Relaxed point defects in Y2O2Te (I4/mmm)

Each is one defect in a periodic cell, named by the atoms that it adds and removes. Nearby atoms may have rearranged, and its site needn't be the most stable one. Unless it was free, the lattice is the bulk crystal's, which may come from another functional.

One interstitial H atom (HO24Te12Y24, charge +1), loosely relaxed in r2SCAN+rVV10:
61
Lattice="7.8227 -7.8227 0 9.7783 1.9557 -6.1933 9.7783 1.9557 6.1933" pbc="T T T"
Y 15.638 -3.877 -4.137
Y 11.755 -0.03 -4.134
O 15.647 -5.866 -3.09
O 9.807 -3.883 -3.127
O 13.702 -3.897 -3.075
O 17.62 -3.894 -3.095
O 11.754 -1.955 -3.069
O 15.66 -1.946 -3.065
O 5.849 -0.007 -3.078
O 9.776 0.003 -3.091
O 13.694 -0.006 -3.072
O 17.606 -0.013 -3.1
O 11.73 1.966 -3.13
Y 9.816 -5.814 -2.057
Y 17.585 1.938 -2.058
Y 13.705 -5.857 -2.013
Y 17.609 -5.855 -2.024
Y 5.868 -1.969 -2.033
Y 9.782 -1.953 -2.011
Y 13.704 -1.954 -1.98
Y 17.616 -1.953 -1.996
Y 21.543 -1.936 -2.01
Y 13.691 1.964 -2.022
H 9.19 -7.532 -0.002
Te 15.777 -3.963 -0.001
Te 23.503 -3.979 -0.003
Te 4.027 -3.934 -0.003
Te 7.991 -3.938 -0.004
Te 11.869 -3.913 -0.001
Te 19.653 -3.836 -0.004
Te 26.969 -3.828 -0.004
Te 3.724 -0.015 -0.004
Te 7.641 -0.042 0.001
Te 11.636 0.046 0
Te 15.621 -0.041 -0.001
Te 19.625 0.118 -0.001
Y 13.702 -5.857 2.008
Y 17.609 -5.855 2.017
Y 5.868 -1.972 2.027
Y 9.782 -1.956 2.01
Y 13.703 -1.959 1.979
Y 17.616 -1.956 1.998
Y 21.542 -1.936 2.01
Y 13.691 1.962 2.013
Y 9.812 -5.814 2.055
Y 17.583 1.936 2.051
O 11.756 -5.853 3.113
O 15.646 -5.864 3.084
O 9.807 -3.884 3.127
O 13.703 -3.898 3.075
O 17.623 -3.897 3.095
O 21.536 -3.898 3.075
O 11.754 -1.958 3.068
O 15.66 -1.949 3.064
O 5.85 -0.007 3.072
O 9.778 0.005 3.086
O 13.694 -0.006 3.064
O 17.606 -0.013 3.097
O 11.731 1.967 3.123
Y 15.64 -3.878 4.136
Y 11.758 -0.027 4.128

One interstitial H atom (HO24Te12Y24, charge -1), loosely relaxed in r2SCAN+rVV10:
61
Lattice="7.8227 -7.8227 0 9.7783 1.9557 -6.1933 9.7783 1.9557 6.1933" pbc="T T T"
Y 15.66 -3.913 -4.173
Y 11.744 0.001 -4.173
O 11.751 -5.87 -3.104
O 15.649 -5.863 -3.097
O 9.787 -3.907 -3.098
O 13.7 -3.915 -3.096
O 17.611 -3.9 -3.081
O 11.743 -1.957 -3.103
O 15.659 -1.952 -3.112
O 5.878 0 -3.098
O 9.793 -0.007 -3.091
O 13.706 0.001 -3.103
O 11.757 1.955 -3.088
Y 9.787 -5.869 -2.031
Y 13.704 -5.867 -2.014
Y 5.883 -1.951 -2.01
Y 9.79 -1.952 -2.014
Y 13.706 -1.951 -2.017
Y 21.524 -1.955 -2.019
Y 17.611 -1.95 -2.014
Y 9.788 1.954 -1.988
Y 13.706 1.954 -2.015
Y 17.616 1.959 -2.022
Te 7.881 -7.781 -0.004
H 17.663 -5.817 0.008
Te 11.661 -3.987 -0.002
Te 7.8 -3.912 -0.002
Te 23.542 -3.941 -0.005
Te 15.534 -3.8 -0.004
Te 19.693 -3.779 -0.005
Te 7.759 -0.077 -0.004
Te 11.864 -0.118 -0.003
Te 3.928 -0.037 -0.004
Te 15.705 0.043 -0.004
Te 23.441 -0.041 -0.004
Te 19.542 0.067 -0.004
Y 9.786 -5.872 2.022
Y 13.703 -5.869 2.005
Y 5.884 -1.951 1.999
Y 9.788 -1.953 2.004
Y 13.702 -1.955 2.007
Y 17.61 -1.953 2.005
Y 21.524 -1.956 2.011
Y 9.785 1.952 1.98
Y 13.704 1.952 2.006
Y 17.615 1.957 2.015
O 11.751 -5.871 3.095
O 15.648 -5.864 3.088
O 9.787 -3.905 3.089
O 13.7 -3.915 3.088
O 17.611 -3.901 3.074
O 7.833 -1.955 3.094
O 11.741 -1.957 3.095
O 15.657 -1.953 3.101
O 5.88 0 3.089
O 9.793 -0.007 3.081
O 13.706 0.001 3.093
O 17.613 0 3.089
O 11.756 1.953 3.08
Y 15.66 -3.911 4.165
Y 11.745 0.002 4.164

One interstitial H atom (HO24Te12Y24, atomic moments summing to 0.6 μB), loosely relaxed in r2SCAN+rVV10:
61
Lattice="7.8227 -7.8227 0 9.7783 1.9557 -6.1933 9.7783 1.9557 6.1933" pbc="T T T"
Y 15.644 -3.923 -4.172
Y 11.74 -0.022 -4.178
O 11.764 -5.88 -3.106
O 15.654 -5.879 -3.097
O 9.784 -3.904 -3.104
O 13.698 -3.926 -3.077
O 17.609 -3.919 -3.099
O 11.733 -1.968 -3.087
O 15.639 -1.97 -3.099
O 5.863 -0.018 -3.082
O 9.778 -0.012 -3.097
O 13.685 -0.023 -3.093
O 11.742 1.942 -3.112
Y 9.809 -5.853 -2.033
Y 13.704 -5.885 -2.008
Y 5.858 -1.976 -2.009
Y 9.779 -1.959 -2.011
Y 13.694 -1.965 -2.006
Y 17.597 -1.962 -2.025
Y 21.528 -1.959 -2.035
Y 9.784 1.943 -2.018
Y 13.695 1.934 -2.025
Y 17.589 1.929 -2.039
H 9.311 -6.363 -0.004
Te 23.593 -3.986 0.001
Te 7.708 -3.852 -0.004
Te 11.769 -3.942 -0.001
Te 15.719 -3.901 -0.002
Te 19.675 -3.885 -0.008
Te 3.976 -0.134 -0.003
Te 23.357 -0.114 0.004
Te 0.018 -0.014 -0.003
Te 7.828 0.032 0
Te 11.697 -0.003 -0.001
Te 15.566 -0.022 0
Te 19.452 0.041 -0.002
Y 9.804 -5.858 2.032
Y 13.704 -5.888 2.006
Y 5.858 -1.976 2.002
Y 9.776 -1.96 2.005
Y 13.693 -1.968 1.998
Y 17.597 -1.965 2.022
Y 21.527 -1.962 2.028
Y 9.783 1.942 2.02
Y 13.693 1.934 2.022
Y 17.587 1.928 2.038
O 11.763 -5.882 3.101
O 15.653 -5.879 3.097
O 9.782 -3.903 3.099
O 13.698 -3.925 3.072
O 17.61 -3.917 3.1
O 7.816 -1.974 3.082
O 11.732 -1.969 3.079
O 15.639 -1.972 3.093
O 5.866 -0.019 3.078
O 9.779 -0.012 3.094
O 13.686 -0.025 3.085
O 17.595 -0.019 3.107
O 11.742 1.943 3.111
Y 15.644 -3.919 4.171
Y 11.743 -0.022 4.172
